Relaxed structures from a DFT study of one Ar atom in amorphous SiO2 of low density

They can include metastable forms, forms that only their symmetry keeps from distorting, and reference structures, such as a clean host or a free molecule. Many lattices were held, and may come from another functional. Learned potentials proposed many of the starting structures, and made any amorphous part.

A cell of the film with one added Ar (1 Ar, 72 O and 36 Si atoms), relaxed in r2SCAN+rVV10:
109
Lattice="12.318 -0.1508 -0.2036 -0.1481 12.188 0.2682 -0.2065 0.2695 12.4608" pbc="T T T"
O 5.713 4.448 0.01
O 3.649 2.754 0.319
O 5.899 11.704 0.347
Si 11.807 1.932 0.463
O 5.252 9.148 0.468
O 9.307 11.208 0.536
Si 12.065 7.131 0.611
O 6.15 2.015 0.849
O 1.092 2.355 0.759
Si 5.084 3.237 0.89
O 10.904 3.186 0.873
O 3.45 11.034 0.855
Si 10.465 4.71 1.046
O 11.83 5.592 1.06
Si 4.289 7.987 1.072
Si 10.836 11.354 1.082
O 11.328 0.663 1.37
O 5.178 6.96 1.91
O 0.012 8.123 2.139
O 3.24 8.735 2.075
Si 2.867 10.319 2.183
O 11.073 10.264 2.247
O 1.271 10.471 2.195
O 4.953 3.711 2.413
O 9.626 4.843 2.411
Si 0.087 9.565 2.818
O 7.572 6.515 2.877
Si 6.03 6.872 3.271
Si 8.432 5.228 3.399
O 3.439 10.984 3.537
O 7.386 3.985 3.558
Si 5.767 4.067 3.759
Ar 2.108 6 3.798
O 5.454 5.619 4.145
O 5.933 8.243 4.132
O 0.369 9.247 4.368
O 3.541 1.003 4.693
O 9.098 5.641 4.817
O 5.28 3.056 4.896
Si 3.106 11.605 4.995
O 1.562 11.295 5.444
O 9.971 8.071 5.617
Si 4.303 2.047 5.669
Si 6.356 8.493 5.688
Si 0.981 9.798 5.758
Si 8.98 6.798 5.92
O 7.081 9.928 5.896
O 7.436 7.326 6.036
O 4.045 10.848 6.089
O 2.269 8.953 6.329
O 3.201 2.929 6.475
O 9.602 10.549 6.477
O 7.696 0.136 6.647
O 5.208 1.138 6.644
O 4.986 8.456 6.585
O 12.053 9.583 6.583
Si 10.486 9.194 6.698
Si 3.735 9.46 6.886
Si 8.054 10.772 6.889
O 9.449 6.186 7.357
Si 6.442 0.667 7.543
Si 2.918 3.034 8.061
O 10.197 8.544 8.166
O 7.938 10.223 8.415
O 1.907 1.854 8.49
O 6.827 1.926 8.504
O 2.276 4.45 8.55
O 3.639 9.701 8.48
Si 9.4 7.196 8.626
O 4.345 2.82 8.78
O 5.837 11.618 8.79
O 7.81 7.405 8.894
Si 5.767 2.647 9.501
Si 6.796 10.521 9.523
O 2.196 11.608 9.569
O 0.039 0.454 9.694
Si 1.622 0.804 9.674
O 6.146 9.1 9.944
Si 3.081 10.305 9.869
O 6.331 4.08 10.007
O 10.025 6.672 10.02
Si 2.394 5.025 10.07
O 1.894 6.55 10.226
Si 6.972 7.743 10.233
O 3.941 5.003 10.447
O 9.651 12.271 10.509
O 5.922 6.618 10.643
O 2.214 9.152 10.605
Si 11.324 0.361 10.704
O 5.464 1.717 10.791
Si 5.455 5.12 10.908
O 4.237 10.825 10.884
O 7.424 11.063 10.899
O 2.079 1.44 11.109
O 1.631 4.041 11.113
Si 2.056 7.724 11.335
O 11.326 1.849 11.361
O 8.076 7.811 11.429
Si 9.466 6.984 11.524
Si 8.475 12.047 11.608
O 7.862 1.239 11.741
Si 6.286 1.27 12.111
Si 2.019 2.771 12.061
O 0.747 7.723 12.25
O 11.542 11.484 12.174
O 9.329 5.558 12.295
O 3.326 7.473 12.33
O 10.506 7.914 12.337
Si 4.567 10.893 12.459

A cell of the film with one added Ar (1 Ar, 72 O and 36 Si atoms), relaxed in r2SCAN+rVV10:
109
Lattice="12.318 -0.1508 -0.2036 -0.1481 12.188 0.2682 -0.2065 0.2695 12.4608" pbc="T T T"
O 3.617 2.734 0.299
O 5.877 11.686 0.343
Si 11.768 1.922 0.428
O 5.214 9.14 0.42
O 9.271 11.18 0.499
Si 12.033 7.14 0.577
O 1.055 2.333 0.731
O 6.123 2.009 0.828
O 10.876 3.186 0.834
O 3.415 11.029 0.812
Si 5.05 3.225 0.872
Si 10.441 4.713 1.001
O 11.809 5.593 1.007
Si 4.252 7.988 1.038
Si 10.797 11.342 1.048
O 11.277 0.656 1.333
O 5.15 6.962 1.865
O -0.013 8.114 2.118
O 3.218 8.742 2.054
Si 2.838 10.325 2.148
O 11.042 10.256 2.215
O 1.241 10.467 2.16
O 4.922 3.695 2.397
O 9.603 4.854 2.367
O 7.549 6.526 2.828
Si 0.059 9.562 2.788
Si 6.008 6.886 3.221
Si 8.411 5.244 3.357
O 7.364 4.002 3.53
O 3.408 11.012 3.493
Si 5.744 4.08 3.731
O 5.425 5.636 4.096
O 5.917 8.263 4.073
O 0.342 9.26 4.341
O 3.518 1.035 4.654
O 9.078 5.672 4.77
O 5.261 3.084 4.883
Si 3.077 11.637 4.951
O 1.533 11.322 5.399
Si 4.282 2.066 5.644
O 9.973 8.096 5.579
Si 6.346 8.54 5.623
Si 0.959 9.824 5.723
O 7.068 9.977 5.823
Si 8.97 6.83 5.873
O 7.433 7.382 5.981
O 4.016 10.888 6.048
O 2.252 8.983 6.287
O 9.584 10.57 6.45
O 3.182 2.934 6.465
O 4.979 8.511 6.524
O 7.681 0.158 6.631
O 5.19 1.151 6.608
O 12.038 9.612 6.558
Si 10.471 9.218 6.669
Si 3.719 9.496 6.84
Si 8.033 10.793 6.848
Ar 5.25 5.49 7.322
O 9.424 6.21 7.311
Si 6.415 0.674 7.517
Si 2.876 3.022 8.048
O 10.169 8.562 8.132
O 1.844 1.85 8.449
O 3.625 9.72 8.437
O 7.893 10.212 8.361
O 6.782 1.926 8.492
O 2.24 4.441 8.538
Si 9.373 7.211 8.589
O 5.803 11.614 8.746
O 4.28 2.773 8.801
O 7.781 7.403 8.859
Si 5.716 2.62 9.501
Si 6.758 10.512 9.477
O 2.169 11.609 9.532
Si 1.582 0.798 9.638
O 0.002 0.435 9.663
Si 3.063 10.312 9.829
O 6.111 9.089 9.903
O 6.283 4.047 10.018
O 10.002 6.692 9.984
Si 2.357 5.022 10.055
O 1.849 6.546 10.204
Si 6.941 7.736 10.198
O 3.903 5.012 10.434
O 9.615 12.259 10.477
O 5.904 6.601 10.617
O 2.204 9.15 10.558
Si 11.288 0.35 10.672
O 5.429 1.676 10.782
O 4.216 10.836 10.846
Si 5.418 5.112 10.898
O 7.386 11.057 10.854
O 2.042 1.438 11.071
O 1.599 4.039 11.102
O 11.291 1.841 11.325
Si 2.019 7.731 11.299
O 8.046 7.816 11.393
Si 9.437 6.992 11.488
Si 8.439 12.03 11.574
O 7.834 1.222 11.724
Si 1.985 2.759 12.036
Si 6.261 1.252 12.101
O 11.509 11.477 12.144
O 9.305 5.559 12.25
O 0.704 7.761 12.206
O 3.277 7.471 12.306
O 10.466 7.922 12.317
Si 4.538 10.891 12.424
O 5.462 4.718 12.463
